Relaxed structures: F-43m BeSe(110) on Pm-3m K3AuO(110)

2 cells of BeSe(110) on 1 of K3AuO(110), with [001] along [001]; the film is strained by +0.6% and +0.6% in the plane and −0.1% along its normal. The learned potential PET-MAD placed the film on the substrate, for up to three pairs of terminations. DFT then relaxed up to 6 Å on each side of the interface, with the rest of the substrate held and the rest of the film rigid, and the same atoms of each slab alone.

The interface (6 Au, 20 Be, 18 K, 6 O and 20 Se atoms), relaxed in r2SCAN+rVV10:
70
Lattice="5.1855 0 0 0 7.3334 0 0 0 53.76" pbc="T T F"
K 2.588 2.063 6.99
O 2.59 0.08 8.384
K 0.002 6.961 8.354
Au 5.181 3.418 8.628
K 2.59 5.343 10.045
K 2.592 1.646 10.434
Au 0 0 12.06
K 0 3.667 12.06
O 2.593 3.667 12.06
K 2.593 1.833 13.893
K 2.593 5.5 13.893
K 0 0 15.727
O 2.593 0 15.727
Au 0 3.667 15.727
K 2.593 1.833 17.56
K 2.593 5.5 17.56
Au 0 0 19.393
K 0 3.667 19.393
O 2.593 3.667 19.393
K 2.593 1.833 21.227
K 2.593 5.5 21.227
Au 5.176 3.607 22.978
O 2.588 0 23.069
K 5.181 0.012 23.06
K 2.577 5.28 24.704
K 2.576 1.674 25.12
Au 0.026 7.08 26.421
O 2.531 3.748 26.776
K 5.136 3.26 27.031
K 2.649 5.798 28.068
Se 5.147 1.333 30.177
Se 5.183 5 30.219
Be 1.026 3.143 30.683
Be 0.941 6.862 30.799
Be 3.947 1.344 32.057
Se 2.639 3.166 32.123
Be 3.937 4.994 32.079
Se 2.643 6.838 32.129
Se 0.028 1.334 33.931
Se 0.03 5 33.935
Be 1.327 3.165 33.952
Be 1.324 6.836 33.957
Be 3.922 1.332 35.757
Se 2.63 3.167 35.757
Be 3.922 4.999 35.757
Se 2.63 6.834 35.757
Se 0.037 1.334 37.578
Be 1.329 3.166 37.578
Se 0.037 5 37.578
Be 1.329 6.832 37.578
Be 3.922 1.332 39.399
Se 2.63 3.167 39.399
Be 3.922 4.999 39.399
Se 2.63 6.834 39.399
Se 0.037 1.334 41.22
Be 1.329 3.166 41.22
Se 0.037 5 41.22
Be 1.329 6.832 41.22
Be 3.915 1.332 43.016
Se 2.621 3.166 43.036
Be 3.915 4.999 43.016
Se 2.621 6.832 43.036
Se 0.041 1.331 44.843
Se 0.041 4.998 44.843
Be 1.337 3.165 44.9
Be 1.337 6.831 44.9
Be 3.549 1.33 46.226
Be 3.549 4.996 46.226
Se 2.551 3.163 46.766
Se 2.551 6.83 46.766

The strained slab of F-43m BeSe(110) alone (20 Be and 20 Se atoms), relaxed in r2SCAN+rVV10:
40
Lattice="5.1855 0 0 0 7.3334 0 0 0 30.24" pbc="T T F"
Se 5.129 1.33 6.832
Se 5.129 4.997 6.832
Be 0.953 3.163 7.37
Be 0.953 6.83 7.37
Be 3.907 1.33 8.695
Be 3.906 4.997 8.695
Se 2.611 3.164 8.761
Se 2.612 6.83 8.761
Se 0.002 1.33 10.565
Be 1.302 3.164 10.59
Se 0.002 4.997 10.565
Be 1.302 6.831 10.59
Be 3.9 1.33 12.389
Se 2.608 3.164 12.389
Be 3.9 4.997 12.389
Se 2.608 6.831 12.389
Se 0.015 1.331 14.21
Be 1.307 3.163 14.21
Se 0.015 4.998 14.21
Be 1.307 6.83 14.21
Be 3.9 1.33 16.031
Se 2.608 3.164 16.031
Be 3.9 4.997 16.031
Se 2.608 6.831 16.031
Se 0.015 1.331 17.852
Be 1.307 3.163 17.852
Se 0.015 4.998 17.852
Be 1.307 6.83 17.852
Be 3.893 1.33 19.648
Be 3.893 4.996 19.648
Se 2.599 3.163 19.668
Se 2.599 6.83 19.668
Se 0.018 1.329 21.475
Be 1.315 3.162 21.532
Se 0.018 4.995 21.475
Be 1.315 6.829 21.532
Be 3.527 1.327 22.858
Be 3.527 4.994 22.858
Se 2.528 3.16 23.398
Se 2.528 6.827 23.398
